Relaxed point defects in InNbO4 (P2/c)

Each is one defect in a periodic cell, named by the atoms that it adds and removes. Nearby atoms may have rearranged, and its site needn't be the most stable one. Unless it was free, the lattice is the bulk crystal's, which may come from another functional.

One O vacancy (In16Nb16O63, charge +2), loosely relaxed in r2SCAN+rVV10:
95
Lattice="9.6989 -5.775 0.0101 -9.6989 -5.775 -0.0101 0.1927 -5.775 -10.277" pbc="T T T"
O -3.305 -15.003 -9.956
O 1.55 -15.029 -9.959
O -3.277 -9.224 -9.956
O 1.544 -9.236 -9.963
O -3.505 -12.194 -9.794
O 1.34 -12.207 -9.783
O 6.193 -12.211 -9.762
O 1.329 -6.354 -9.711
In 0.064 -16.208 -9.117
Nb -2.25 -13.369 -9.004
Nb 2.589 -13.394 -9.024
In -4.669 -10.493 -9.019
In 0.153 -10.475 -8.982
In 5.006 -10.483 -8.994
Nb -2.246 -7.612 -8.988
Nb 2.592 -7.611 -9.01
O -5.892 -12.182 -8.202
O -1.006 -12.183 -8.2
O 3.83 -12.238 -8.168
O -0.942 -6.399 -8.203
O -1.155 -14.972 -8.023
O -6.071 -9.275 -8.042
O -1.192 -9.207 -7.966
O 3.636 -9.219 -8.019
O 1.478 -14.009 -7.399
O -3.334 -8.089 -7.385
O 1.517 -8.056 -7.385
O 6.391 -8.093 -7.385
O 6.204 -10.862 -7.264
O -3.576 -10.922 -7.232
O 1.317 -10.925 -7.224
In -4.617 -6.722 -6.457
In 0.128 -12.632 -6.446
Nb -2.335 -9.76 -6.408
Nb 2.552 -9.721 -6.419
Nb 7.438 -9.69 -6.41
In 0.028 -7.005 -6.404
In 4.958 -6.866 -6.442
Nb -6.883 -9.388 -6.273
O -0.913 -5.117 -5.759
O -5.952 -10.901 -5.669
O -1.072 -10.935 -5.627
O 3.816 -10.889 -5.628
O -1.305 -8.165 -5.398
O 3.597 -8.106 -5.436
O 8.463 -8.1 -5.439
O -5.979 -7.998 -5.398
O -8.228 -9.208 -4.858
O -3.442 -9.257 -4.823
O 6.349 -9.268 -4.821
O 1.426 -9.229 -4.845
O 1.281 -6.403 -4.778
O 1.269 -12.216 -4.668
O -3.566 -6.389 -4.651
O 6.084 -6.45 -4.66
In 0.049 -10.482 -3.861
Nb 2.475 -7.599 -3.874
In 0.077 -4.737 -3.896
In -4.788 -10.539 -3.842
In 4.932 -10.465 -3.839
Nb -2.386 -7.629 -3.825
Nb 7.355 -7.611 -3.848
Nb -7.268 -7.572 -3.723
O -1.099 -12.207 -3.066
O -1.097 -6.439 -3.096
O -5.971 -6.397 -3.049
O 3.721 -6.433 -3.048
O -6.204 -9.247 -2.911
O -1.338 -9.244 -2.871
O 3.527 -9.232 -2.891
O -1.291 -3.474 -2.894
O 1.386 -8.093 -2.282
O 6.267 -8.101 -2.252
O -3.488 -8.102 -2.25
O 1.377 -2.291 -2.192
O 1.187 -10.922 -2.085
O -3.643 -5.131 -2.076
O 1.201 -5.13 -2.111
O 6.018 -5.15 -2.063
Nb -2.456 -9.711 -1.298
Nb 2.443 -9.724 -1.313
In 4.881 -6.867 -1.277
In -4.831 -6.82 -1.277
In 0.01 -6.84 -1.294
Nb 2.447 -3.98 -1.267
Nb -2.382 -3.945 -1.295
In -0.013 -1.043 -1.249
O -1.225 -10.945 -0.531
O 3.681 -5.158 -0.47
O -6.012 -5.119 -0.504
O -1.15 -5.143 -0.49
O -1.343 -8.123 -0.308
O 3.471 -8.093 -0.318
O -1.338 -2.338 -0.289
O 3.479 -2.315 -0.331

One O vacancy (In16Nb16O63, charge +1, atomic moments summing to 0.6 μB), loosely relaxed in r2SCAN+rVV10:
95
Lattice="9.6989 -5.775 0.0101 -9.6989 -5.775 -0.0101 0.1927 -5.775 -10.277" pbc="T T T"
O -3.299 -15.009 -9.957
O 1.545 -14.994 -9.992
O 1.554 -9.251 -9.962
O -3.289 -9.239 -9.967
O -3.515 -12.203 -9.794
O 1.344 -12.185 -9.809
O 6.203 -12.201 -9.779
O 1.371 -6.417 -9.752
Nb -2.257 -13.384 -9.004
Nb 2.584 -13.378 -9.042
In -4.672 -10.507 -9.022
In 0.151 -10.481 -8.996
In 5.019 -10.495 -8.999
Nb -2.258 -7.621 -8.992
Nb 2.617 -7.638 -9.002
In 0.267 -16.257 -8.861
O -5.886 -12.19 -8.195
O -1.015 -12.185 -8.208
O 3.844 -12.239 -8.19
O -0.992 -6.444 -8.178
O -6.106 -9.298 -8.072
O -1.195 -14.982 -8.021
O -1.211 -9.232 -7.994
O 3.639 -9.249 -8.02
O 1.488 -13.91 -7.42
O -3.366 -8.106 -7.4
O 1.519 -8.065 -7.385
O 6.355 -8.087 -7.386
O -3.576 -10.912 -7.226
O 1.301 -10.908 -7.227
O 6.172 -10.883 -7.238
In 0.117 -12.618 -6.449
Nb -2.326 -9.74 -6.42
Nb 2.543 -9.721 -6.42
Nb 7.412 -9.69 -6.424
In 0.067 -6.932 -6.402
In -4.666 -6.768 -6.444
In 4.963 -6.848 -6.425
Nb -6.983 -9.503 -6.347
O -5.942 -10.904 -5.654
O -0.986 -5.117 -5.707
O -1.076 -10.926 -5.625
O 3.798 -10.9 -5.626
O -6.072 -8.048 -5.462
O -1.291 -8.14 -5.422
O 3.594 -8.102 -5.446
O 8.449 -8.086 -5.441
O -8.265 -9.211 -4.861
O -3.434 -9.247 -4.828
O 1.436 -9.228 -4.837
O 6.324 -9.243 -4.817
O 1.253 -12.207 -4.67
O 1.279 -6.402 -4.732
O -3.591 -6.416 -4.647
O 6.092 -6.43 -4.645
In 0.056 -10.485 -3.864
Nb 2.493 -7.603 -3.867
In 0.066 -4.729 -3.889
In -4.767 -10.514 -3.826
In 4.927 -10.475 -3.849
Nb -7.274 -7.595 -3.77
Nb -2.383 -7.635 -3.827
Nb 7.357 -7.607 -3.847
O -5.966 -6.428 -3.076
O -1.107 -6.432 -3.094
O 3.74 -6.423 -3.055
O -1.11 -12.191 -3.034
O -6.202 -9.25 -2.92
O -1.315 -9.246 -2.864
O 3.535 -9.229 -2.895
O -1.298 -3.465 -2.896
O -3.465 -8.116 -2.251
O 1.395 -8.083 -2.28
O 6.262 -8.099 -2.256
O 1.383 -2.281 -2.204
O 1.205 -10.915 -2.102
O -3.647 -5.132 -2.085
O 1.198 -5.122 -2.11
O 6.068 -5.14 -2.049
Nb 2.443 -9.717 -1.303
In 4.889 -6.85 -1.286
In -4.823 -6.837 -1.296
In 0.013 -6.833 -1.308
Nb 2.448 -3.968 -1.276
Nb -2.392 -3.94 -1.302
Nb -2.374 -9.733 -1.249
In -0.004 -1.007 -1.231
O 3.688 -5.151 -0.484
O -6.013 -5.13 -0.513
O -1.15 -5.128 -0.502
O -1.118 -10.861 -0.396
O -1.375 -8.065 -0.334
O 3.497 -8.089 -0.327
O -1.349 -2.32 -0.305
O 3.504 -2.335 -0.329

One Nb vacancy (In16Nb15O64, charge -5), loosely relaxed in r2SCAN+rVV10:
95
Lattice="9.6989 -5.775 0.0101 -9.6989 -5.775 -0.0101 0.1927 -5.775 -10.277" pbc="T T T"
O 1.566 -11.551 -10.19
O 1.327 -14.895 -10.122
O -3.308 -15.009 -9.973
O -3.248 -9.24 -9.95
O 1.421 -9.042 -9.915
O -3.531 -12.204 -9.759
O 6.16 -12.236 -9.752
O 1.331 -6.324 -9.755
In 0.205 -16.172 -8.965
Nb -2.26 -13.395 -9.008
In 0.199 -10.512 -8.986
In 4.992 -10.509 -8.998
In -4.718 -10.394 -9.026
Nb -2.25 -7.62 -8.985
Nb 2.596 -7.529 -8.991
O -0.972 -12.235 -8.232
O -5.842 -12.096 -8.236
O -0.978 -6.43 -8.233
O 3.772 -9.039 -8.065
O -1.263 -15.015 -8.043
O -1.202 -9.238 -8.022
O -5.831 -9.112 -7.861
O 3.623 -11.546 -7.796
O 1.574 -8.14 -7.417
O -3.301 -8.029 -7.35
O -3.5 -10.877 -7.256
O 6.362 -8.044 -7.349
O 1.353 -5.179 -7.258
O 1.374 -13.982 -7.244
O 6.198 -10.914 -7.214
O 1.164 -10.844 -7.149
Nb 2.741 -9.916 -6.612
Nb -7.168 -9.545 -6.587
In -4.89 -6.876 -6.513
In 0.181 -6.884 -6.484
In 0.157 -12.603 -6.398
Nb -2.292 -9.715 -6.391
Nb 7.358 -9.703 -6.399
In 4.913 -6.769 -6.438
O -1.052 -5.148 -5.694
O -5.954 -10.932 -5.643
O -1.065 -10.909 -5.573
O 3.659 -8.205 -5.545
O -1.244 -8.082 -5.459
O 3.773 -10.954 -5.406
O 8.435 -8.088 -5.432
O -6.063 -8.157 -5.341
O 1.539 -9.335 -4.948
O -8.189 -9.297 -4.774
O -3.387 -9.29 -4.801
O 6.311 -9.294 -4.777
O -3.596 -6.472 -4.695
O 1.231 -6.546 -4.698
O 6.107 -6.437 -4.667
O 1.238 -12.311 -4.575
Nb 2.529 -7.767 -3.964
In 0.083 -4.781 -3.952
In -4.921 -10.488 -3.885
Nb -2.353 -7.618 -3.86
In 4.912 -10.556 -3.756
In 0.218 -10.489 -3.831
Nb -7.233 -7.765 -3.751
Nb 7.348 -7.595 -3.848
O 3.758 -6.536 -3.133
O -1.109 -12.212 -3.039
O -5.934 -6.545 -3.018
O -1.108 -6.471 -3.025
O -1.315 -9.29 -2.916
O 3.49 -9.295 -2.939
O -1.315 -3.519 -2.929
O -6.24 -9.333 -2.765
O 1.362 -8.157 -2.371
O -3.457 -8.08 -2.258
O 6.261 -8.086 -2.262
O 1.222 -5.177 -2.301
O 1.338 -2.428 -2.158
O 1.251 -10.931 -2.072
O 6.06 -5.132 -2.13
O -3.652 -5.146 -2.022
Nb -2.408 -9.713 -1.327
In 4.836 -6.829 -1.308
Nb -2.363 -3.927 -1.308
In 0.084 -0.992 -1.266
In -4.882 -6.882 -1.231
In 0.183 -6.87 -1.211
Nb 2.464 -9.545 -1.125
Nb 2.255 -4.141 -1.095
O 3.83 -5.07 -0.554
O -1.205 -10.877 -0.458
O 3.623 -8.208 -0.456
O -6.056 -5.18 -0.456
O -1.203 -5.137 -0.493
O -1.399 -8.028 -0.366
O -1.364 -2.27 -0.356
O 3.424 -2.364 -0.288

One Nb vacancy (In16Nb15O64, charge -4, atomic moments summing to 0.9 μB), loosely relaxed in r2SCAN+rVV10:
95
Lattice="9.6989 -5.775 0.0101 -9.6989 -5.775 -0.0101 0.1927 -5.775 -10.277" pbc="T T T"
O 1.315 -14.879 -10.155
O 1.598 -11.626 -10.136
O -3.317 -14.997 -9.976
O -3.235 -9.248 -9.954
O 1.46 -9.076 -9.922
O -3.527 -12.184 -9.766
O 1.329 -6.329 -9.766
O 6.162 -12.234 -9.736
In 0.204 -16.158 -8.976
Nb -2.285 -13.389 -8.998
In 0.174 -10.491 -9.001
In 5.018 -10.49 -8.982
In -4.718 -10.378 -9.012
Nb -2.225 -7.614 -8.995
Nb 2.596 -7.51 -8.991
O -0.972 -12.233 -8.25
O -5.839 -12.1 -8.226
O -0.981 -6.411 -8.225
O 3.735 -9.071 -8.06
O -1.276 -15.023 -8.038
O -1.194 -9.225 -8.018
O 3.589 -11.618 -7.851
O -5.818 -9.091 -7.826
O 1.555 -8.117 -7.424
O 6.342 -8.056 -7.356
O -3.285 -8.04 -7.362
O -3.495 -10.88 -7.254
O 1.355 -5.177 -7.27
O 1.373 -13.986 -7.221
O 6.153 -10.921 -7.192
O 1.157 -10.846 -7.18
Nb 2.672 -9.868 -6.595
Nb -7.177 -9.557 -6.569
In -4.883 -6.947 -6.533
In 0.173 -6.862 -6.47
In 0.133 -12.604 -6.413
Nb -2.288 -9.712 -6.392
Nb 7.36 -9.72 -6.395
In 4.923 -6.762 -6.426
O -1.052 -5.144 -5.665
O -5.959 -10.936 -5.627
O -1.058 -10.909 -5.58
O 3.793 -10.965 -5.52
O 3.649 -8.188 -5.543
O -1.24 -8.082 -5.454
O 8.417 -8.092 -5.446
O -6.071 -8.163 -5.325
O 1.528 -9.323 -4.96
O -3.384 -9.285 -4.806
O 6.304 -9.292 -4.781
O -3.605 -6.483 -4.708
O 1.237 -6.531 -4.68
O 6.103 -6.437 -4.652
O 1.512 -3.539 -4.733
O 1.243 -12.292 -4.605
Nb 2.55 -7.739 -3.952
In -4.908 -10.479 -3.883
Nb -2.354 -7.615 -3.86
In 0.091 -4.798 -3.9
In 4.903 -10.573 -3.807
In 0.204 -10.48 -3.834
Nb -7.253 -7.735 -3.763
Nb 7.349 -7.603 -3.848
O -1.106 -12.212 -3.054
O 3.754 -6.517 -3.104
O 3.487 -9.312 -2.97
O -5.939 -6.53 -3.034
O -1.101 -6.482 -3.014
O -1.317 -9.285 -2.91
O -1.309 -3.517 -2.925
O -6.229 -9.32 -2.754
O 1.37 -8.162 -2.386
O -3.462 -8.079 -2.262
O 6.28 -8.09 -2.248
O 1.201 -5.185 -2.184
O 1.349 -2.411 -2.163
O 1.256 -10.934 -2.089
O -3.651 -5.141 -2.05
O 6.052 -5.131 -2.123
Nb -2.413 -9.711 -1.326
In 4.859 -6.83 -1.293
Nb -2.365 -3.944 -1.31
In 0.074 -0.985 -1.279
In -4.873 -6.857 -1.245
In 0.171 -6.942 -1.194
Nb 2.473 -9.556 -1.143
Nb 2.328 -4.09 -1.114
O -1.21 -10.881 -0.46
O 3.621 -8.21 -0.479
O -1.157 -5.145 -0.514
O 3.838 -5.072 -0.524
O -1.414 -8.041 -0.354
O -6.057 -5.176 -0.442
O -1.344 -2.282 -0.349
O 3.443 -2.34 -0.282

One In vacancy (In15Nb16O64, charge -3), loosely relaxed in r2SCAN+rVV10:
95
Lattice="9.6989 -5.775 0.0101 -9.6989 -5.775 -0.0101 0.1927 -5.775 -10.277" pbc="T T T"
O -3.32 -15.014 -9.958
O 1.593 -14.976 -9.984
O -3.297 -9.267 -9.977
O 1.548 -9.25 -9.939
O -3.497 -12.22 -9.765
O 1.343 -12.204 -9.784
O 6.175 -12.198 -9.81
O 1.424 -6.466 -9.829
Nb -2.238 -13.457 -8.971
Nb 2.572 -13.456 -9.018
In -4.666 -10.512 -8.987
In 0.168 -10.508 -8.995
In 5.003 -10.513 -9.002
Nb -2.239 -7.576 -9.017
Nb 2.574 -7.575 -8.974
O -5.839 -12.196 -8.18
O -1.007 -12.205 -8.208
O 3.833 -12.219 -8.226
O -1.09 -6.465 -8.162
O -1.213 -9.25 -8.052
O -1.257 -14.974 -8.001
O 3.632 -9.267 -8.014
O -6.04 -9.237 -8.04
O -3.365 -8.106 -7.416
O 1.494 -8.095 -7.377
O 6.303 -8.073 -7.365
O 1.547 -13.827 -7.346
O -3.534 -10.897 -7.203
O 1.287 -10.901 -7.215
O 6.128 -10.904 -7.223
O 1.39 -5.192 -7.126
Nb -7.193 -9.728 -6.462
Nb 7.431 -9.717 -6.486
In -4.744 -6.838 -6.457
In 0.113 -6.76 -6.483
In 0.114 -12.613 -6.431
Nb -2.293 -9.677 -6.447
Nb 2.543 -9.712 -6.431
In 4.961 -6.811 -6.386
O -5.876 -10.872 -5.619
O -1.055 -10.89 -5.644
O 3.78 -10.908 -5.621
O -1.068 -5.121 -5.593
O -1.251 -8.063 -5.477
O 8.445 -8.093 -5.457
O -6.078 -8.075 -5.412
O 3.589 -8.101 -5.449
O 1.452 -9.255 -4.822
O -8.241 -9.236 -4.812
O -3.385 -9.219 -4.844
O 6.304 -9.226 -4.823
O 1.253 -12.201 -4.666
O -3.602 -6.414 -4.674
O 1.225 -6.469 -4.626
O 6.111 -6.412 -4.621
In 0.061 -10.501 -3.857
In 4.921 -10.47 -3.852
In -4.778 -10.446 -3.861
Nb -7.196 -7.603 -3.858
Nb -2.361 -7.602 -3.867
Nb 7.344 -7.64 -3.86
In 0.083 -4.726 -3.855
Nb 2.498 -7.641 -3.842
O -1.081 -12.244 -3.088
O -5.954 -6.413 -3.051
O 3.731 -6.413 -3.082
O -1.11 -6.425 -3.048
O -6.171 -9.218 -2.878
O -1.316 -9.236 -2.912
O 3.537 -9.226 -2.878
O -1.309 -3.48 -2.891
O -3.477 -8.075 -2.31
O 6.254 -8.1 -2.253
O 1.396 -8.093 -2.244
O 1.394 -2.289 -2.237
O 1.212 -10.896 -2.118
O -3.638 -5.133 -2.092
O 1.197 -5.115 -2.068
O 6.018 -5.096 -2.091
Nb -2.362 -9.728 -1.261
In -4.813 -6.837 -1.268
In 0.027 -6.837 -1.283
In 4.88 -6.812 -1.315
Nb -2.401 -3.937 -1.283
Nb 2.436 -3.902 -1.266
Nb 2.411 -9.716 -1.215
In 0.03 -0.987 -1.231
O -1.247 -10.969 -0.589
O -5.986 -5.129 -0.489
O -1.145 -5.127 -0.497
O 3.677 -5.121 -0.509
O -1.403 -8.054 -0.366
O 3.539 -8.073 -0.336
O -1.35 -2.32 -0.336
O 3.508 -2.329 -0.297

One interstitial O atom (In16Nb16O65, charge -2), loosely relaxed in r2SCAN+rVV10:
97
Lattice="9.6989 -5.775 0.0101 -9.6989 -5.775 -0.0101 0.1927 -5.775 -10.277" pbc="T T T"
O -3.275 -15.027 -10.008
O 1.574 -15.05 -9.972
O 1.565 -9.256 -9.995
O -3.296 -9.255 -9.916
O -3.475 -12.222 -9.804
O 1.375 -12.216 -9.784
O 6.166 -12.204 -9.777
O 1.34 -6.471 -9.846
In 0.167 -16.287 -8.995
Nb -2.187 -13.411 -9.022
Nb 2.621 -13.427 -9
In -4.673 -10.559 -8.965
In 0.187 -10.456 -8.975
In 5.041 -10.462 -8.981
Nb 2.599 -7.61 -9.011
Nb -2.3 -7.584 -8.915
O -5.826 -12.272 -8.164
O -0.968 -12.188 -8.225
O 3.844 -12.21 -8.198
O -0.991 -6.443 -8.215
O -1.21 -15.023 -8.043
O -6.039 -9.259 -8.026
O 3.619 -9.264 -8.014
O -1.243 -9.247 -8.003
O 1.439 -8.143 -7.468
O 6.367 -8.132 -7.519
O 1.521 -13.897 -7.402
O -3.386 -8.111 -7.345
O 1.416 -5.184 -7.29
O -3.537 -10.956 -7.194
O 1.322 -10.906 -7.223
O 6.165 -10.908 -7.198
In 0.167 -12.601 -6.458
Nb -7.147 -9.743 -6.403
Nb -2.311 -9.739 -6.406
Nb 2.543 -9.695 -6.395
In -4.74 -6.794 -6.412
In 0.163 -6.846 -6.433
Nb 7.356 -9.665 -6.321
In 5.046 -6.944 -6.336
O -0.887 -5.099 -5.879
O -1.011 -10.88 -5.667
O -5.876 -10.917 -5.636
O 3.811 -10.841 -5.584
O -1.274 -13.764 -5.55
O -6.089 -8.09 -5.474
O -1.266 -8.07 -5.464
O 3.35 -7.961 -5.541
O 5.795 -8.745 -5.227
O -8.244 -9.254 -4.82
O -3.391 -9.226 -4.818
O 1.393 -9.247 -4.809
O 1.278 -12.218 -4.662
O -3.597 -6.419 -4.649
O 1.181 -6.391 -4.589
O 6.189 -6.347 -4.579
O -2.266 -4.083 -4.227
In -4.742 -10.521 -3.858
In 5.118 -10.342 -3.874
Nb 7.338 -7.766 -3.878
Nb -7.135 -7.585 -3.859
Nb -2.347 -7.614 -3.862
In -0.122 -4.627 -3.885
In 0.049 -10.547 -3.845
Nb 2.429 -7.592 -3.849
O -1.161 -12.189 -3.111
O -5.888 -6.382 -3.108
O 3.73 -6.446 -3.058
O -1.12 -6.421 -3.04
O 3.528 -9.259 -2.921
O -6.11 -9.243 -2.913
O -1.304 -9.237 -2.907
O -0.993 -3.126 -2.476
O 6.2 -8.166 -2.264
O -3.439 -8.104 -2.269
O 1.387 -8.109 -2.23
O 1.557 -2.242 -2.214
O 1.199 -10.941 -2.079
O 1.18 -5.08 -2.129
O -3.618 -5.109 -2.032
O 6.041 -5.143 -2.041
In -0.053 -1.185 -1.357
Nb 2.456 -9.754 -1.318
Nb -2.375 -9.743 -1.305
In -4.801 -6.829 -1.305
In 0.043 -6.803 -1.286
In 4.873 -6.846 -1.289
Nb 2.461 -3.947 -1.319
Nb -2.376 -3.898 -1.218
O -1.142 -10.942 -0.514
O -6.003 -5.148 -0.481
O -1.147 -5.141 -0.459
O 3.697 -5.129 -0.486
O -1.307 -8.126 -0.356
O 3.507 -8.115 -0.328
O 3.534 -2.334 -0.299
O -1.389 -2.306 -0.176

One interstitial O atom (In16Nb16O65, charge -1, atomic moments summing to 0.9 μB), loosely relaxed in r2SCAN+rVV10:
97
Lattice="9.6989 -5.775 0.0101 -9.6989 -5.775 -0.0101 0.1927 -5.775 -10.277" pbc="T T T"
O -3.27 -15.026 -9.992
O 1.568 -15.038 -9.966
O 1.563 -9.253 -9.986
O -3.28 -9.254 -9.937
O -3.483 -12.218 -9.796
O 1.369 -12.209 -9.792
O 6.184 -12.206 -9.78
O 1.346 -6.457 -9.833
In 0.17 -16.283 -8.996
Nb -2.207 -13.398 -9.022
Nb 2.613 -13.409 -9.001
In -4.674 -10.527 -8.987
In 0.188 -10.472 -8.979
In 5.04 -10.473 -8.987
Nb 2.6 -7.61 -9.006
Nb -2.272 -7.594 -8.946
O -5.839 -12.237 -8.186
O -0.975 -12.2 -8.212
O 3.848 -12.203 -8.201
O -0.988 -6.435 -8.207
O -1.218 -15.032 -8.021
O 3.635 -9.255 -8.016
O -6.039 -9.245 -8.029
O -1.222 -9.242 -8.012
O 6.367 -8.103 -7.475
O 1.518 -13.883 -7.401
O -3.363 -8.101 -7.368
O 1.464 -8.128 -7.447
O 1.382 -5.163 -7.269
O -3.536 -10.926 -7.216
O 1.319 -10.91 -7.22
O 6.173 -10.91 -7.201
In 0.153 -12.607 -6.441
Nb -7.139 -9.73 -6.422
Nb -2.302 -9.727 -6.415
Nb 2.551 -9.703 -6.41
Nb 7.375 -9.682 -6.36
In 5.02 -6.881 -6.382
In -4.734 -6.815 -6.426
In 0.161 -6.843 -6.429
O -0.923 -5.112 -5.778
O -1.024 -10.889 -5.654
O -5.88 -10.905 -5.638
O 3.797 -10.876 -5.596
O -1.268 -13.81 -5.505
O -6.088 -8.091 -5.468
O -1.254 -8.075 -5.459
O 3.436 -7.993 -5.525
O 5.806 -8.856 -5.213
O -8.233 -9.24 -4.829
O -3.383 -9.226 -4.822
O 1.422 -9.237 -4.819
O -3.603 -6.431 -4.655
O 1.262 -12.215 -4.648
O 1.22 -6.399 -4.61
O 6.165 -6.353 -4.619
O -2.48 -4.018 -4.207
In -4.751 -10.501 -3.86
In 0.061 -10.52 -3.853
Nb 7.331 -7.694 -3.866
Nb -7.156 -7.599 -3.862
Nb -2.344 -7.611 -3.864
In -0.022 -4.654 -3.875
In 5.014 -10.438 -3.841
Nb 2.461 -7.6 -3.85
O -1.154 -12.195 -3.09
O -5.91 -6.402 -3.086
O -1.123 -6.387 -3.059
O 3.754 -6.445 -3.065
O 3.533 -9.25 -2.906
O -6.119 -9.239 -2.903
O -1.292 -9.225 -2.898
O -1.01 -3.235 -2.583
O -3.429 -8.096 -2.265
O 6.229 -8.143 -2.261
O 1.397 -8.101 -2.241
O 1.526 -2.264 -2.219
O 1.195 -10.927 -2.082
O 1.209 -5.11 -2.113
O 6.052 -5.137 -2.057
O -3.637 -5.124 -2.019
Nb -2.376 -9.735 -1.302
Nb 2.448 -9.743 -1.302
In -4.812 -6.846 -1.293
In 0.036 -6.812 -1.297
In 4.879 -6.845 -1.285
Nb 2.464 -3.949 -1.303
In -0.021 -1.151 -1.34
Nb -2.374 -3.924 -1.244
O -1.141 -10.932 -0.509
O -6.007 -5.145 -0.489
O -1.15 -5.149 -0.46
O 3.707 -5.134 -0.488
O -1.313 -8.116 -0.34
O 3.507 -8.111 -0.323
O 3.532 -2.339 -0.293
O -1.373 -2.31 -0.234

One interstitial O atom (In16Nb16O65, charge -3, atomic moments summing to 0.9 μB), loosely relaxed in r2SCAN+rVV10:
97
Lattice="9.6989 -5.775 0.0101 -9.6989 -5.775 -0.0101 0.1927 -5.775 -10.277" pbc="T T T"
O 1.565 -15.054 -9.976
O -3.271 -15.03 -10.014
O 1.572 -9.243 -10.002
O -3.313 -9.241 -9.93
O -3.473 -12.218 -9.806
O 1.376 -12.215 -9.785
O 6.173 -12.199 -9.774
O 1.343 -6.467 -9.847
In 0.161 -16.29 -8.991
Nb -2.189 -13.41 -9.027
Nb 2.617 -13.425 -8.999
In -4.665 -10.55 -8.975
In 5.041 -10.457 -8.979
In 0.185 -10.446 -8.979
Nb 2.603 -7.607 -9.012
Nb -2.302 -7.599 -8.926
O -5.825 -12.265 -8.163
O -0.964 -12.198 -8.223
O 3.848 -12.209 -8.197
O -0.998 -6.445 -8.211
O -1.21 -15.027 -8.033
O -6.037 -9.266 -8.021
O -1.247 -9.252 -7.988
O 3.621 -9.253 -8.008
O 1.427 -8.148 -7.477
O 6.358 -8.138 -7.531
O 1.515 -13.91 -7.404
O -3.389 -8.119 -7.349
O 1.412 -5.195 -7.29
O -3.538 -10.961 -7.202
O 1.326 -10.916 -7.228
O 6.157 -10.903 -7.193
In 0.166 -12.606 -6.46
Nb -7.146 -9.749 -6.408
Nb -2.318 -9.745 -6.399
Nb 2.539 -9.695 -6.396
In 0.154 -6.851 -6.433
In -4.739 -6.796 -6.415
Nb 7.355 -9.661 -6.317
In 5.05 -6.943 -6.337
O -0.896 -5.107 -5.87
O -1.01 -10.884 -5.667
O -5.877 -10.923 -5.632
O 3.81 -10.841 -5.581
O -1.263 -13.773 -5.542
O -6.088 -8.096 -5.478
O -1.262 -8.08 -5.459
O 3.353 -7.959 -5.534
O 5.801 -8.728 -5.227
O -8.243 -9.255 -4.827
O -3.4 -9.224 -4.821
O 1.387 -9.24 -4.813
O 1.281 -12.21 -4.669
O -3.601 -6.421 -4.656
O 1.176 -6.391 -4.593
O 6.199 -6.334 -4.589
O -2.271 -4.08 -4.211
In -4.74 -10.522 -3.858
In 5.122 -10.338 -3.873
Nb 7.334 -7.769 -3.867
Nb -7.132 -7.581 -3.864
Nb -2.346 -7.608 -3.861
In -0.123 -4.618 -3.884
In 0.049 -10.547 -3.849
Nb 2.426 -7.589 -3.847
O -1.164 -12.178 -3.107
O -5.891 -6.38 -3.11
O 3.726 -6.439 -3.057
O -1.119 -6.408 -3.038
O 3.524 -9.252 -2.917
O -6.099 -9.236 -2.913
O -1.294 -9.236 -2.903
O -0.975 -3.107 -2.474
O -3.434 -8.111 -2.271
O 6.191 -8.148 -2.268
O 1.382 -8.109 -2.232
O 1.563 -2.236 -2.221
O 1.199 -10.942 -2.083
O 1.186 -5.078 -2.133
O -3.64 -5.123 -2.038
O 6.036 -5.141 -2.042
In -0.054 -1.192 -1.356
Nb 2.453 -9.754 -1.316
Nb -2.368 -9.749 -1.309
In -4.795 -6.826 -1.311
In 0.037 -6.798 -1.284
In 4.87 -6.845 -1.28
Nb 2.465 -3.942 -1.322
Nb -2.366 -3.905 -1.241
O -1.14 -10.952 -0.512
O -6.013 -5.151 -0.476
O 3.699 -5.133 -0.483
O -1.132 -5.147 -0.449
O -1.303 -8.139 -0.35
O 3.503 -8.12 -0.326
O 3.549 -2.331 -0.289
O -1.36 -2.323 -0.151
